Relaxed point defects in WSi2 (I4/mmm)

Each is one defect in a periodic cell, named by the atoms that it adds and removes. Nearby atoms may have rearranged, and its site needn't be the most stable one. Unless it was free, the lattice is the bulk crystal's, which may come from another functional.

Ge in place of one Si atom (GeSi39W20), relaxed in r2SCAN:
60
Lattice="3.2117 9.6352 0 9.6352 -3.2117 0 -6.4235 -3.2117 -7.8035" pbc="T T T"
W -3.213 -3.213 -7.801
W 3.213 -3.213 -7.801
W -3.213 3.213 -7.801
W 3.213 3.213 -7.801
Si 1.587 -4.798 -6.528
Si -4.798 -1.587 -6.528
Si -1.606 -1.606 -6.516
Si 1.606 -1.606 -6.516
Si 4.818 -1.606 -6.515
Si -1.606 1.606 -6.516
Si 1.606 1.606 -6.516
Si 4.798 1.587 -6.528
Si -1.587 4.798 -6.528
Si 1.606 4.818 -6.515
Si -0.004 -3.208 -5.187
Si 3.212 -3.212 -5.186
Si -3.208 0.004 -5.187
Si 0 0 -5.188
Si 3.208 -0.004 -5.187
Si 6.423 0 -5.186
Si 0.004 3.208 -5.187
Si 3.212 3.212 -5.186
Ge 6.423 3.212 -5.204
Si 0 6.423 -5.186
W -1.605 -1.607 -3.902
W 1.607 -1.605 -3.902
W 4.818 -1.606 -3.901
W -1.607 1.605 -3.902
W 1.605 1.607 -3.902
W 4.805 1.595 -3.892
W 8.04 1.594 -3.892
W 1.606 4.818 -3.901
W 4.807 4.83 -3.892
W 8.042 4.829 -3.892
Si 6.425 -3.21 -2.612
Si 0 0 -2.618
Si 3.21 -0.002 -2.612
Si 6.423 -0.001 -2.614
Si 0.002 3.21 -2.612
Si 3.211 3.212 -2.614
Si 6.423 3.212 -2.597
Si 9.636 3.211 -2.614
Si 3.21 6.425 -2.612
Si 6.424 6.424 -2.614
Si 4.818 -1.606 -1.287
Si 8.031 -1.606 -1.29
Si 1.605 1.605 -1.29
Si 4.815 1.606 -1.286
Si 8.029 1.603 -1.286
Si 1.606 4.818 -1.287
Si 4.818 4.82 -1.286
Si 8.032 4.818 -1.286
Si 11.242 4.819 -1.29
Si 4.816 8.03 -1.29
W 0 0 -0.025
W 6.421 0.001 -0.001
W 3.213 3.214 -0.001
W 6.423 3.212 0.001
W 9.634 3.21 -0.001
W 6.426 6.422 -0.001
